Relaxed structures from a DFT study of P at the Σ3 (111)[1-10] symmetric tilt grain boundary (coherent twin) in fcc Ir

They can include metastable forms and reference structures, such as a clean host or a free molecule. Learned potentials proposed many of the starting structures, and made any amorphous part.

A bicrystal and its third vector (Ir143P), relaxed in r2SCAN:
144
Lattice="8.1564 -4.7091 -0.0011 8.1564 4.7091 0.0015 0.0006 0.0072 26.6359" pbc="T T T"
Ir 6.117 -3.532 -0.003
Ir 8.837 -3.533 0.001
Ir 4.756 -1.176 0
Ir 7.476 -1.177 -0.001
Ir 10.198 -1.177 -0.001
Ir 12.918 -1.177 -0.001
Ir 3.4 1.177 -0.001
Ir 6.118 1.177 -0.001
Ir 8.837 1.175 0
Ir 11.556 1.177 -0.001
Ir 7.477 3.53 -0.001
Ir 10.196 3.53 -0.001
Ir 7.479 -4.316 2.225
Ir 3.399 -1.962 2.229
Ir 6.118 -1.963 2.228
Ir 8.837 -1.964 2.225
Ir 11.555 -1.963 2.228
Ir 2.038 0.393 2.226
Ir 4.758 0.392 2.23
Ir 7.478 0.393 2.23
Ir 10.196 0.393 2.23
Ir 12.915 0.392 2.23
Ir 6.117 2.747 2.23
Ir 8.837 2.747 2.229
Ir 4.759 -2.746 4.433
Ir 7.478 -2.747 4.435
Ir 10.196 -2.747 4.435
Ir 0.68 -0.392 4.435
Ir 3.402 -0.394 4.437
Ir 6.117 -0.393 4.435
Ir 8.837 -0.391 4.437
Ir 11.556 -0.393 4.435
Ir 14.272 -0.394 4.438
Ir 4.758 1.963 4.435
Ir 7.478 1.962 4.435
Ir 10.195 1.962 4.435
Ir 8.837 -3.532 6.662
Ir 2.04 -1.174 6.654
Ir 4.763 -1.179 6.67
Ir 7.48 -1.178 6.655
Ir 10.194 -1.178 6.655
Ir 12.91 -1.179 6.669
Ir 3.398 1.176 6.656
Ir 6.118 1.178 6.656
Ir 8.837 1.184 6.67
Ir 11.556 1.178 6.656
Ir 14.276 1.176 6.656
Ir 7.477 3.535 6.656
Ir 7.478 -4.315 8.884
Ir 6.115 -1.959 8.876
Ir 8.837 -1.964 8.883
Ir 11.558 -1.959 8.877
Ir 2.039 0.395 8.885
Ir 4.756 0.397 8.883
Ir 7.474 0.387 8.882
Ir 10.199 0.388 8.882
Ir 12.918 0.397 8.883
Ir 6.122 2.746 8.882
Ir 8.837 2.741 8.872
Ir 11.552 2.746 8.882
Ir 7.487 -2.762 11.099
Ir 10.184 -2.762 11.102
Ir 4.761 -2.744 11.088
Ir 3.383 -0.389 11.094
Ir 6.115 -0.391 11.086
Ir 8.837 -0.402 11.084
Ir 11.558 -0.392 11.086
Ir 14.29 -0.389 11.095
Ir 4.757 1.965 11.091
Ir 7.481 1.96 11.087
Ir 10.193 1.96 11.087
Ir 8.836 4.303 11.094
Ir 4.77 -1.156 13.316
Ir 7.47 -1.174 13.31
Ir 10.207 -1.17 13.311
Ir 12.905 -1.156 13.315
Ir 3.401 1.162 13.31
Ir 6.117 1.196 13.318
Ir 8.838 1.193 13.315
Ir 11.56 1.198 13.318
Ir 14.272 1.162 13.309
Ir 7.473 3.53 13.308
Ir 10.201 3.529 13.309
P 8.848 -3.156 13.516
Ir 4.763 -2.735 15.545
Ir 7.478 -2.748 15.526
Ir 10.198 -2.748 15.529
Ir 3.389 -0.387 15.531
Ir 8.838 -0.377 15.55
Ir 14.287 -0.386 15.531
Ir 4.756 1.974 15.546
Ir 7.481 1.97 15.545
Ir 10.195 1.97 15.545
Ir 8.838 4.312 15.517
Ir 6.114 -0.381 15.55
Ir 11.562 -0.381 15.551
Ir 7.478 -4.299 17.744
Ir 3.396 -1.95 17.748
Ir 2.041 0.41 17.746
Ir 4.756 0.409 17.75
Ir 12.92 0.409 17.75
Ir 6.123 2.76 17.75
Ir 8.838 -1.95 17.754
Ir 6.108 -1.94 17.774
Ir 11.568 -1.939 17.775
Ir 7.476 0.401 17.751
Ir 10.2 0.401 17.751
Ir 8.838 2.756 17.76
Ir 6.122 -3.52 19.975
Ir 8.838 -3.519 19.971
Ir 2.04 -1.161 19.974
Ir 4.759 -1.163 19.973
Ir 7.481 -1.165 19.977
Ir 10.195 -1.165 19.977
Ir 12.917 -1.163 19.973
Ir 3.398 1.189 19.976
Ir 6.119 1.191 19.978
Ir 8.838 1.196 19.966
Ir 11.557 1.191 19.978
Ir 7.479 3.548 19.975
Ir 4.761 -2.733 22.199
Ir 7.479 -2.734 22.197
Ir 10.197 -2.734 22.197
Ir 0.682 -0.379 22.197
Ir 3.404 -0.382 22.193
Ir 6.119 -0.379 22.2
Ir 8.838 -0.376 22.196
Ir 11.557 -0.379 22.2
Ir 14.272 -0.382 22.193
Ir 4.759 1.976 22.201
Ir 7.479 1.975 22.199
Ir 10.197 1.975 22.199
Ir 7.48 -4.303 24.406
Ir 8.838 -1.951 24.408
Ir 3.401 -1.948 24.404
Ir 6.12 -1.949 24.408
Ir 11.557 -1.949 24.408
Ir 2.04 0.406 24.407
Ir 4.759 0.405 24.405
Ir 7.479 0.406 24.405
Ir 10.197 0.406 24.405
Ir 12.917 0.405 24.406
Ir 6.119 2.761 24.405
Ir 8.838 2.76 24.407

A bicrystal and its third vector (Ir59P), relaxed in r2SCAN:
60
Lattice="4.0782 2.3546 -0.0075 -5.4376 4.7091 0.0038 -0.0369 -0.0212 26.6539" pbc="T T T"
Ir 0.68 1.183 -0.002
Ir -3.398 3.538 0.006
Ir -0.679 3.537 -0.001
Ir 2.04 3.538 -0.002
Ir -2.037 5.892 -0.002
Ir -2.036 2.754 2.236
Ir 0.683 2.754 2.231
Ir 3.402 2.754 2.22
Ir -3.396 5.109 2.235
Ir -0.677 5.109 2.229
Ir -0.676 1.968 4.445
Ir 2.042 1.969 4.438
Ir -4.755 4.324 4.445
Ir -2.036 4.323 4.441
Ir 0.683 4.324 4.434
Ir 0.677 1.181 6.671
Ir -3.391 3.534 6.672
Ir -0.678 3.545 6.664
Ir 2.042 3.537 6.652
Ir -2.038 5.894 6.652
Ir -2.045 2.753 8.884
Ir 0.686 2.752 8.883
Ir 3.408 2.758 8.873
Ir -3.395 5.112 8.887
Ir -0.682 5.101 8.876
Ir -0.666 1.966 11.101
Ir 2.057 1.978 11.085
Ir -4.752 4.334 11.101
Ir -2.054 4.329 11.097
Ir 0.678 4.306 11.09
Ir -3.4 3.509 13.318
Ir 2.021 3.536 13.295
Ir -0.705 3.55 13.311
Ir -2.049 5.877 13.295
P 0.391 1.016 13.672
Ir 1.963 1.924 15.491
Ir -0.752 1.942 15.563
Ir -4.816 4.272 15.563
Ir -2.099 4.287 15.565
Ir 0.619 4.288 15.558
Ir -2.129 2.717 17.801
Ir 0.608 2.711 17.759
Ir 3.328 2.712 17.776
Ir -0.756 5.047 17.794
Ir -3.47 5.066 17.763
Ir 0.608 1.142 19.98
Ir -3.47 3.5 20.002
Ir -0.748 3.495 19.995
Ir 1.97 3.495 19.991
Ir -2.111 5.854 19.991
Ir -0.749 1.929 22.22
Ir 1.967 1.926 22.212
Ir -4.826 4.282 22.22
Ir -2.109 4.282 22.226
Ir 0.61 4.282 22.218
Ir -2.109 2.711 24.431
Ir 0.609 2.711 24.422
Ir 3.326 2.711 24.426
Ir -3.469 5.067 24.426
Ir -0.751 5.067 24.423

A bicrystal and its third vector (Ir35P), relaxed in r2SCAN:
36
Lattice="4.0782 -2.3546 -0.0019 4.0782 2.3546 -0.001 -0.0094 0.0054 26.6052" pbc="T T T"
Ir 2.042 -1.171 0.003
Ir 4.762 -1.172 0.001
Ir 3.401 1.184 0.002
Ir 3.407 -1.956 2.233
Ir 2.043 0.398 2.231
Ir 4.763 0.394 2.232
Ir 0.686 -0.385 4.439
Ir 3.408 -0.39 4.446
Ir 6.121 -0.39 4.436
Ir 2.037 -1.173 6.651
Ir 4.755 -1.168 6.691
Ir 3.4 1.188 6.65
Ir 3.401 -1.955 8.887
Ir 2.046 0.396 8.872
Ir 4.759 0.397 8.886
Ir 0.71 -0.407 11.094
Ir 3.439 -0.409 11.124
Ir 6.151 -0.401 11.091
P 4.404 -0.966 13.323
Ir 3.399 1.213 13.302
Ir 6.093 1.17 13.302
Ir 0.695 -0.395 15.513
Ir 3.415 -0.395 15.493
Ir 6.133 -0.394 15.51
Ir 3.382 -1.945 17.723
Ir 2.025 0.407 17.74
Ir 4.741 0.408 17.723
Ir 4.735 -1.157 19.917
Ir 2.019 -1.163 19.959
Ir 3.382 1.198 19.958
Ir 0.668 -0.375 22.172
Ir 3.389 -0.38 22.166
Ir 6.102 -0.38 22.169
Ir 3.388 -1.945 24.378
Ir 2.024 0.409 24.379
Ir 4.745 0.404 24.377
